Relaxed structures from a DFT study of Al vacancy in OsAl (Pm-3m)

They can include metastable forms and reference structures, such as a clean host or a free molecule. Learned potentials proposed many of the starting structures, and made any amorphous part.

A periodic cell (Al53Os54), relaxed in r2SCAN:
107
Lattice="8.993 8.993 0 8.993 0 8.993 8.993 -8.993 0" pbc="T T T"
Al 9.013 -6.002 0.019
Al 11.985 -6.001 0.022
Al 5.998 -2.994 0.014
Al 2.99 0.02 0.019
Al 11.984 0 0
Al 8.993 2.992 0
Al 11.987 2.994 0.003
Al 5.998 5.999 -0.001
Os 9.155 -8.83 0.162
Os 7.509 -4.534 1.499
Os 10.492 -4.463 1.499
Os 13.472 -4.513 1.497
Os 4.459 -1.483 1.499
Os 7.494 -1.499 1.499
Os 10.492 -1.5 1.499
Os 13.49 -1.502 1.501
Os 16.479 -1.507 1.504
Os 4.53 1.499 1.499
Os 7.493 1.499 1.499
Os 10.491 1.499 1.498
Os 13.489 1.499 1.499
Os 16.487 1.482 1.482
Os 7.49 4.498 1.501
Os 10.492 4.496 1.499
Os 13.491 4.498 1.496
Os 10.475 7.494 1.482
Al 11.985 -8.97 2.992
Al 9.016 -6.001 2.992
Al 11.963 -6.022 2.97
Al 14.992 -5.988 3.005
Al 5.998 -2.994 2.978
Al 8.977 -2.994 3.006
Al 11.998 -2.994 3.005
Al 14.971 -3.015 2.996
Al 5.999 -0.016 3.006
Al 8.993 0 2.991
Al 11.987 0.003 2.994
Al 14.974 -0.008 3.004
Al 18.006 0.02 2.99
Al 8.996 2.994 2.994
Al 11.992 2.999 2.999
Al 14.964 3.017 3.016
Al 8.985 5.981 3.004
Al 12.009 5.972 3.016
Os 13.472 -7.495 4.479
Os 10.49 -4.513 4.479
Os 13.482 -4.504 4.489
Os 16.485 -4.492 4.5
Os 7.49 -1.503 4.506
Os 10.494 -1.502 4.497
Os 13.493 -1.501 4.5
Os 16.482 -1.504 4.479
Os 19.485 -1.484 4.459
Os 7.49 1.502 4.497
Os 10.492 1.499 4.496
Os 13.491 1.497 4.498
Os 16.502 1.5 4.459
Os 19.485 1.499 4.53
Os 10.489 4.499 4.498
Os 13.504 4.512 4.511
Os 16.484 4.5 4.5
Os 13.493 7.491 4.5
Al 11.998 -5.988 5.999
Al 14.971 -5.997 5.978
Al 8.992 -2.994 5.998
Al 11.989 -3.015 5.978
Al 14.986 -2.999 5.993
Al 18 -2.994 5.998
Al 20.965 -2.994 5.998
Al 5.998 0 5.998
Al 8.991 -0.002 5.966
Al 11.997 -0.008 5.981
Al 14.991 0.014 5.998
Al 17.971 -0.014 5.998
Al 20.992 -0.016 5.999
Al 8.985 3.004 5.981
Al 12.009 3.017 5.971
Al 14.991 2.979 5.998
Al 17.97 3.006 5.999
Al 15.012 6.019 6.019
Os 16.479 -7.488 7.485
Os 13.493 -4.492 7.492
Os 16.482 -4.513 7.489
Os 19.485 -4.533 7.509
Os 10.497 -1.507 7.485
Os 13.473 -1.504 7.489
Os 16.476 -1.51 7.483
Os 19.485 -1.499 7.494
Os 22.492 -1.503 7.49
Os 10.475 1.482 7.493
Os 13.452 1.5 7.509
Os 16.487 1.499 7.494
Os 19.485 1.499 7.493
Os 22.483 1.501 7.49
Os 13.493 4.5 7.491
Os 16.483 4.506 7.49
Os 19.487 4.498 7.49
Os 16.569 7.576 7.576
Al 14.974 -5.989 8.984
Al 11.997 -3.012 8.984
Al 17.972 -2.994 8.978
Al 20.992 -2.993 8.977
Al 14.991 -0.014 8.978
Al 17.985 -0.001 8.991
Al 23.952 -0.002 8.991
Al 14.992 3.006 8.977
Al 17.984 5.966 8.991

A periodic cell (Al53Os54), relaxed in r2SCAN:
107
Lattice="8.993 8.993 0 8.993 0 8.993 8.993 -8.993 0" pbc="T T T"
Al 5.997 -5.998 -0.001
Al 8.992 -5.961 -0.001
Al 11.99 -2.998 -0.001
Al 11.985 0 -0.001
Al 14.954 -0.002 0
Al 5.995 2.998 -0.001
Al 8.992 2.993 -0.001
Al 11.99 2.998 -0.001
Al 5.998 5.999 -0.001
Al 8.992 5.961 -0.001
Os 10.431 -7.554 1.437
Os 16.546 -1.44 1.439
Os 16.546 1.438 1.437
Os 10.431 7.555 1.437
Os 7.492 -4.5 1.5
Os 10.493 -4.5 1.5
Os 13.488 -4.497 1.503
Os 4.492 -1.5 1.5
Os 7.49 -1.502 1.501
Os 10.494 -1.502 1.501
Os 13.492 -1.501 1.5
Os 4.492 1.501 1.5
Os 7.491 1.502 1.501
Os 10.494 1.502 1.501
Os 13.492 1.5 1.5
Os 7.492 4.5 1.5
Os 10.493 4.5 1.5
Os 13.489 4.497 1.504
Al 8.992 -5.999 2.993
Al 11.965 -6.02 2.972
Al 14.984 -5.992 3
Al 8.992 -2.998 2.997
Al 11.992 -3.001 3
Al 15.012 -2.973 2.972
Al 2.993 0 2.993
Al 5.994 0 2.997
Al 8.992 0 2.992
Al 11.99 0 2.997
Al 14.991 0 2.993
Al 17.985 0 3.03
Al 8.993 2.998 2.997
Al 11.993 3.001 3
Al 15.013 2.973 2.972
Al 8.993 5.999 2.993
Al 11.965 6.021 2.972
Al 14.984 5.992 3
Os 13.488 -7.489 4.495
Os 10.496 -4.497 4.495
Os 13.489 -4.497 4.495
Os 16.481 -4.497 4.495
Os 7.491 -1.5 4.499
Os 10.492 -1.5 4.499
Os 13.489 -1.504 4.496
Os 16.485 -1.501 4.492
Os 19.486 -1.5 4.492
Os 7.492 1.501 4.499
Os 10.493 1.501 4.5
Os 13.489 1.504 4.496
Os 16.485 1.5 4.492
Os 19.486 1.501 4.492
Os 10.497 4.496 4.496
Os 13.489 4.496 4.496
Os 16.481 4.496 4.496
Os 13.488 7.489 4.496
Al 11.993 -5.992 5.991
Al 15.012 -6.02 6.019
Al 8.992 -2.994 5.998
Al 11.965 -2.973 6.019
Al 14.985 -3.001 5.991
Al 17.985 -2.998 5.994
Al 5.998 0 5.998
Al 8.992 0 5.961
Al 11.986 0 5.998
Al 14.988 0 5.994
Al 17.985 0 5.999
Al 20.983 0 5.994
Al 8.992 2.994 5.998
Al 11.965 2.973 6.02
Al 14.985 3.001 5.992
Al 17.985 2.998 5.995
Al 11.993 5.992 5.992
Al 15.012 6.02 6.019
Os 13.489 -4.496 7.487
Os 16.485 -4.5 7.491
Os 19.486 -4.5 7.491
Os 13.485 -1.501 7.491
Os 16.483 -1.502 7.49
Os 19.487 -1.502 7.49
Os 22.485 -1.501 7.492
Os 13.486 1.5 7.492
Os 16.484 1.502 7.49
Os 19.487 1.502 7.49
Os 22.485 1.501 7.492
Os 13.489 4.496 7.488
Os 16.485 4.5 7.492
Os 19.486 4.5 7.492
Os 16.546 -7.555 7.555
Os 10.431 -1.439 7.553
Os 10.43 1.439 7.553
Os 16.546 7.554 7.553
Al 11.987 -2.994 8.992
Al 14.987 -2.998 8.992
Al 17.985 -2.993 8.992
Al 12.024 0 8.992
Al 14.993 0 8.992
Al 17.985 0 8.992
Al 11.986 2.994 8.992

A periodic cell (Al53Os54), relaxed in r2SCAN:
107
Lattice="8.993 8.993 0 8.993 0 8.993 8.993 -8.993 0" pbc="T T T"
Al 8.996 -3.018 0.002
Al 11.981 -3.014 0.009
Al 2.956 -0.065 0.04
Al 8.998 0.006 0.004
Al 11.983 0.005 0.006
Al 14.955 0.008 0.01
Al 14.986 2.987 0.003
Al 9.031 6.013 0.037
Al 11.985 5.974 0.004
Os 9.159 8.844 0.165
Al 10.492 -7.354 1.498
Os 10.492 -4.598 1.498
Os 7.473 -4.506 1.501
Os 13.51 -4.506 1.494
Os 4.524 -1.502 1.498
Os 7.499 -1.505 1.493
Os 10.492 -1.508 1.498
Os 13.485 -1.505 1.502
Os 16.46 -1.502 1.498
Os 4.452 1.505 1.494
Os 7.488 1.506 1.494
Os 10.492 1.512 1.498
Os 13.495 1.506 1.502
Os 16.531 1.505 1.501
Os 10.492 4.442 1.498
Os 7.511 4.533 1.499
Os 13.473 4.533 1.497
Os 11.825 8.844 2.831
Al 6.005 -2.995 3
Al 9.002 -3.014 2.987
Al 11.988 -3.018 2.994
Al 14.962 -3.018 3.023
Al 18.027 -0.065 2.955
Al 6.028 0.008 2.985
Al 9 0.004 2.989
Al 11.986 0.006 2.992
Al 14.977 0.013 3.001
Al 5.997 2.987 2.993
Al 8.976 2.99 3.014
Al 12.01 2.993 3.016
Al 14.97 3.011 3.005
Al 8.998 5.974 2.992
Al 11.952 6.013 2.958
Al 12.055 -5.915 3.061
Al 17.91 3.081 3.072
Os 13.415 -7.577 4.421
Os 10.488 -4.506 4.516
Os 13.523 -4.506 4.529
Os 16.477 -4.505 4.506
Os 7.492 -1.502 4.497
Os 10.496 -1.505 4.491
Os 13.49 -1.495 4.496
Os 16.523 -1.5 4.46
Os 19.485 -1.502 4.523
Os 7.484 1.5 4.506
Os 10.496 1.506 4.501
Os 13.498 1.5 4.504
Os 16.509 1.488 4.473
Os 19.481 1.505 4.451
Os 10.491 4.533 4.479
Os 13.491 4.528 4.497
Os 16.456 4.519 4.526
Os 13.457 7.524 4.463
Al 14.988 -6.05 5.994
Al 8.989 -2.995 5.985
Al 12.017 -3.018 5.968
Al 14.988 -2.958 5.994
Al 17.959 -3.018 6.02
Al 20.987 -2.995 6.004
Al 5.995 0.001 5.994
Al 9.004 0.008 5.961
Al 11.995 0.013 5.983
Al 14.988 -0.01 5.994
Al 17.982 0.013 6.005
Al 20.972 0.008 6.027
Al 8.996 2.987 5.992
Al 11.998 3.011 5.976
Al 14.988 2.977 5.994
Al 17.978 3.011 6.013
Al 20.98 2.987 5.996
Al 14.988 6.031 5.995
Os 13.5 -4.505 7.483
Os 16.453 -4.506 7.46
Os 19.488 -4.506 7.472
Os 10.491 -1.502 7.466
Os 13.454 -1.5 7.529
Os 16.487 -1.495 7.493
Os 19.48 -1.505 7.498
Os 22.484 -1.502 7.492
Os 10.495 1.505 7.537
Os 13.467 1.488 7.516
Os 16.479 1.5 7.485
Os 19.481 1.506 7.487
Os 22.493 1.5 7.483
Os 13.52 4.519 7.462
Os 16.485 4.528 7.491
Os 19.486 4.533 7.51
Os 16.52 7.524 7.526
Os 16.562 -7.577 7.568
Al 17.921 -5.916 8.927
Al 12.066 3.081 8.916
Al 15.014 -3.018 8.965
Al 23.972 -2.995 8.988
Al 14.999 0.013 8.988
Al 15.006 3.011 8.984
Al 17.967 2.992 8.973
Al 21.001 2.99 8.975
